Relaxed point defects in Lu8Si4O19 (P1)

Each is one defect in a periodic cell, named by the atoms that it adds and removes. Nearby atoms may have rearranged, and its site needn't be the most stable one. Unless it was free, the lattice is the bulk crystal's, which may come from another functional.

One Si vacancy (Lu32O76Si15), relaxed in r2SCAN:
123
Lattice="5.4493 -6.599 -8.5993 -10.9197 -0.0605 17.2316 2.1073 -13.1904 -25.7934" pbc="T T T"
Lu 5.529 -18.04 -30.355
Lu 5.032 -17.2 -27.093
O 2.934 -17.125 -26.646
Lu 2.817 -14.885 -26.028
O 2.775 -13.079 -24.661
O 4.059 -15.59 -24.238
Si 3.078 -12.564 -23.153
O 2.041 -17.94 -22.929
Lu 2.346 -15.752 -22.868
O 0.223 -15.86 -22.357
O 2.748 -13.717 -22.06
Lu 0.076 -18.123 -21.791
O -0.019 -13.234 -20.33
Lu 3.572 -14.088 -20.02
O 3.769 -11.878 -19.917
O 1.281 -10.802 -19.942
Si 0.319 -13.77 -18.84
Lu -0.556 -17.249 -18.676
O -0.668 -15.084 -18.717
O 1.861 -14.193 -18.639
O -2.595 -17.217 -18.145
O -0.098 -12.657 -17.726
Lu 4.459 -11.617 -17.48
Lu -2.606 -14.961 -17.364
O 2.932 -12.52 -16.301
O -2.838 -13.153 -15.996
O 4.314 -9.861 -16.005
O -1.587 -15.701 -15.749
Lu 0.845 -12.651 -15.712
O 1.167 -8.141 -15.569
Si 0.184 -9.616 -15.471
Si -2.444 -12.659 -14.507
Si 4.713 -9.259 -14.549
Lu -3.078 -15.803 -14.353
O -3.462 -18.002 -14.337
O -0.882 -12.271 -14.346
O -5.292 -15.909 -13.788
O 1.878 -12.546 -13.693
O -2.873 -13.76 -13.398
O 4.244 -10.303 -13.4
Lu 1.759 -8.292 -13.229
Lu 0.29 -11.658 -12.573
O -2.15 -9.5 -12.274
O 0.222 -7.324 -12.026
O 1.531 -9.99 -11.785
O -5.592 -13.243 -11.657
Lu -1.85 -14.11 -11.469
O -4.216 -10.911 -11.376
O 2.953 -7.637 -11.415
O -1.665 -11.879 -11.293
Si -2.658 -10.577 -11.166
Si 1.968 -10.528 -10.301
Si -5.135 -13.748 -10.187
O -3.589 -14.198 -10.066
Lu 1.231 -7.44 -9.985
O -6.118 -15.037 -9.92
O -2.356 -10.031 -9.666
O -0.844 -7.265 -9.451
O 1.549 -9.449 -9.167
O -5.444 -12.554 -9.091
Lu -1.013 -11.639 -8.856
Lu -2.407 -8.216 -8.192
O 2.202 -7.113 -8.033
O -2.572 -12.573 -7.669
O -1.106 -9.849 -7.422
O 2.767 -4.706 -7.154
Lu -4.619 -12.726 -7.073
O 0.228 -5.599 -7.091
Si 1.784 -5.994 -6.935
O -4.103 -8.106 -6.823
Si -0.696 -9.289 -5.956
O 0.879 -8.999 -5.796
O -1.582 -7.927 -5.778
O -6.295 -12.118 -5.744
Lu -1.505 -5.719 -5.692
O 2.171 -6.506 -5.445
O -3.635 -12.612 -5.12
O -1.24 -10.366 -4.863
Lu -3.647 -8.158 -4.686
Lu -5.181 -11.847 -3.856
O -7.528 -9.555 -3.751
O -0.501 -6.078 -3.745
O -5.226 -7.299 -3.434
O -3.974 -10.056 -3.301
O 1.954 -3.877 -3.336
Lu -0.14 -4.085 -2.873
O -2.476 -7.623 -2.803
O 0.092 -1.871 -2.789
Si -8.059 -10.57 -2.603
Si -0.914 -7.206 -2.644
Si -3.522 -10.544 -1.783
O -4.484 -5.222 -1.537
O -1.919 -4.292 -1.546
Lu -4.221 -7.428 -1.421
O -7.632 -9.973 -1.152
O -0.53 -6.659 -1.169
O -6.309 -7.28 -0.831
O -3.949 -9.469 -0.649
Lu -7.814 -8.28 0.324
Lu -0.7 -4.952 0.276
O -3.273 -7.128 0.556
O -0.791 -2.688 0.917
Lu -2.868 -2.534 1.404
O -2.676 -4.742 1.506
O -5.249 -5.644 1.552
Si -3.685 -6.033 1.677
O -4.648 -8.957 2.82
O -7.186 -8.009 2.791
Lu -6.988 -5.809 2.938
O -3.284 -6.569 3.155
Lu -3.403 -1.666 4.583
O -6.003 -6.146 4.897
O -3.548 -3.956 5.182
Lu -5.67 -4.085 5.67
O -5.379 -1.898 5.724
Si -6.416 -7.266 6.003
O -9.94 -5.272 7.016
O -7.416 -4.334 6.988
O -6.087 -6.756 7.508
Lu -6.187 -4.959 8.873
O -6.355 -2.753 9.426
Lu -8.375 -2.569 9.986
Lu -8.868 -1.723 13.193
